Relaxed structures: I4/mmm ZrH2(112) on Pca21 ZrO2(100)

3 cells of ZrH2(112) on 2 of ZrO2(100), with [1-10] along [010]; the film is strained by +2.1% and +1.8% in the plane and −2.1% along its normal. The learned potential PET-MAD placed the film on the substrate, for up to three pairs of terminations. DFT then relaxed up to 6 Å on each side of the interface, with the rest of the substrate held and the rest of the film rigid, and the same atoms of each slab alone.

The interface (42 H, 56 O and 49 Zr atoms), relaxed in r2SCAN+rVV10:
147
Lattice="5.0641 0 0 0 10.1708 0 0 0 43.2" pbc="T T F"
O 0.026 3.837 6.742
O 0.026 8.922 6.742
O 2.509 1.144 6.925
O 2.509 6.23 6.925
Zr 1.216 2.555 7.692
Zr 1.216 7.64 7.692
Zr 3.831 5.036 7.848
Zr 3.831 10.122 7.848
O 2.74 3.485 8.547
O 2.74 8.57 8.547
O 0.097 1.267 8.803
O 0.097 6.352 8.803
O 0.111 3.8 9.34
O 0.111 8.885 9.34
O 2.765 0.863 9.67
O 2.765 5.948 9.67
Zr 3.851 2.543 10.289
Zr 3.851 7.628 10.289
Zr 1.19 5.065 10.576
Zr 1.19 10.15 10.576
O 2.206 3.311 11.172
O 2.206 8.397 11.172
O 4.886 1.264 11.59
O 4.886 6.349 11.59
O 4.88 3.803 11.912
O 4.88 8.888 11.912
O 2.175 0.709 12.383
O 2.175 5.795 12.383
Zr 1.179 2.551 12.919
Zr 1.179 7.636 12.919
Zr 3.885 0.008 13.243
Zr 3.885 5.094 13.243
O 2.889 3.252 13.779
O 2.889 8.337 13.779
O 0.195 1.271 14.306
O 0.195 6.357 14.306
O 0.195 3.814 14.491
O 0.195 8.9 14.491
O 2.889 0.709 15.018
O 2.889 5.795 15.018
Zr 3.885 2.551 15.555
Zr 3.885 7.636 15.555
Zr 1.179 0.008 15.879
Zr 1.179 5.094 15.879
O 2.175 3.252 16.415
O 2.175 8.337 16.415
O 4.869 1.271 16.942
O 4.869 6.357 16.942
O 4.869 3.814 17.127
O 4.869 8.9 17.127
O 2.175 0.709 17.654
O 2.175 5.795 17.654
Zr 1.179 2.551 18.19
Zr 1.179 7.636 18.19
Zr 3.885 0.008 18.515
Zr 3.885 5.094 18.515
O 2.889 3.252 19.051
O 2.889 8.337 19.051
O 0.188 1.261 19.512
O 0.182 6.349 19.543
O 0.213 3.82 19.799
O 0.182 8.883 19.811
O 2.867 0.738 20.291
O 2.861 5.832 20.307
Zr 3.915 2.54 20.808
Zr 3.88 7.612 20.868
Zr 1.223 10.1 21.142
Zr 1.171 5.123 21.172
O 2.345 3.417 21.779
O 2.245 8.344 21.813
O 4.93 1.217 22.042
O 4.867 6.33 22.128
O 4.964 3.776 22.452
O 4.952 8.867 22.567
O 2.15 0.738 22.95
O 2.082 5.85 23.116
Zr 1.226 2.45 23.425
Zr 3.888 0.028 23.691
Zr 3.736 4.899 23.661
Zr 1.143 7.603 23.687
O 2.692 3.243 24.474
O 4.805 1.74 24.562
O 2.65 8.702 24.559
O 4.718 6.396 24.687
H 2.587 0.759 26.287
Zr 3.847 2.538 26.267
H 0.22 4.079 26.373
Zr 3.719 9.115 26.487
H 4.93 0.661 26.63
H 2.776 4.25 26.634
Zr 4.134 5.786 26.642
H 2.699 7.327 26.602
H 0.088 7.615 26.623
Zr 1.297 0.757 28.03
H 2.625 2.402 28.047
H 0.072 2.466 28.077
Zr 1.392 4.08 28.11
H 0.064 9.221 28.147
H 2.658 5.826 28.198
Zr 1.379 7.537 28.151
H 2.537 9.277 28.161
H 0.205 5.802 28.272
H 0.066 0.798 29.761
H 2.605 0.812 29.762
Zr 3.878 2.473 29.814
H 0.08 4.163 29.797
H 2.648 4.186 29.809
H 0.061 7.599 29.812
H 2.655 7.579 29.829
Zr 3.861 9.283 29.838
Zr 3.902 5.862 29.89
Zr 1.346 0.891 31.446
H 0.104 2.586 31.445
H 2.589 2.585 31.446
Zr 1.346 4.281 31.446
H 0.104 5.976 31.445
H 2.589 5.976 31.446
Zr 1.346 7.671 31.446
H 0.104 9.367 31.445
H 2.589 9.366 31.446
Zr 3.881 2.673 33.041
Zr 3.881 6.064 33.041
Zr 3.881 9.454 33.041
H 0.09 0.974 33.075
H 2.607 0.974 33.072
H 0.09 4.364 33.075
H 2.607 4.364 33.072
H 0.09 7.754 33.075
H 2.607 7.755 33.072
H 0.18 2.728 34.636
H 2.529 2.729 34.64
H 0.18 6.119 34.636
H 2.529 6.119 34.64
H 0.18 9.509 34.636
H 2.529 9.51 34.64
Zr 1.353 1.034 34.787
Zr 1.353 4.424 34.787
Zr 1.353 7.814 34.787
Zr 3.888 2.753 36.019
Zr 3.888 6.143 36.019
Zr 3.888 9.533 36.019
H 0 1.057 36.44
H 2.714 1.06 36.435
H 0 4.447 36.44
H 2.714 4.45 36.435
H 0 7.837 36.44
H 2.714 7.84 36.435

The strained slab of I4/mmm ZrH2(112) alone (42 H and 21 Zr atoms), relaxed in r2SCAN+rVV10:
63
Lattice="5.0641 0 0 0 10.1708 0 0 0 23.04" pbc="T T F"
H 2.7 0.713 6.575
H 5.062 0.712 6.575
H 2.7 4.103 6.575
H 5.062 4.103 6.575
H 2.7 7.493 6.575
H 5.062 7.493 6.575
Zr 3.881 2.401 6.899
Zr 3.881 5.791 6.899
Zr 3.881 9.181 6.899
Zr 1.349 0.745 8.165
Zr 1.349 4.136 8.165
Zr 1.349 7.526 8.165
H 0.171 2.439 8.316
H 2.527 2.439 8.316
H 0.171 5.83 8.316
H 2.527 5.83 8.316
H 0.171 9.22 8.316
H 2.527 9.22 8.316
H 0.091 0.793 9.889
H 2.606 0.793 9.889
Zr 3.881 2.49 9.917
H 0.091 4.184 9.889
H 2.606 4.184 9.889
Zr 3.881 5.881 9.917
H 0.091 7.574 9.889
H 2.606 7.574 9.889
Zr 3.881 9.271 9.917
Zr 1.349 0.844 11.525
H 0.106 2.539 11.525
H 2.591 2.539 11.525
Zr 1.349 4.234 11.525
H 0.106 5.929 11.525
H 2.591 5.929 11.525
Zr 1.349 7.624 11.525
H 0.106 9.32 11.525
H 2.591 9.319 11.525
Zr 3.883 2.627 13.12
Zr 3.883 6.017 13.12
Zr 3.883 9.407 13.12
H 0.093 0.927 13.154
H 2.61 0.927 13.151
H 0.093 4.317 13.154
H 2.61 4.318 13.151
H 0.093 7.707 13.154
H 2.61 7.708 13.151
H 0.183 2.682 14.715
H 2.532 2.683 14.72
H 0.183 6.072 14.715
H 2.532 6.073 14.72
H 0.183 9.462 14.715
H 2.532 9.463 14.72
Zr 1.356 0.987 14.866
Zr 1.356 4.377 14.866
Zr 1.356 7.767 14.866
Zr 3.891 2.706 16.098
Zr 3.891 6.096 16.098
Zr 3.891 9.487 16.098
H 0.003 1.01 16.519
H 2.717 1.013 16.514
H 0.003 4.4 16.519
H 2.717 4.403 16.514
H 0.003 7.79 16.519
H 2.717 7.793 16.514
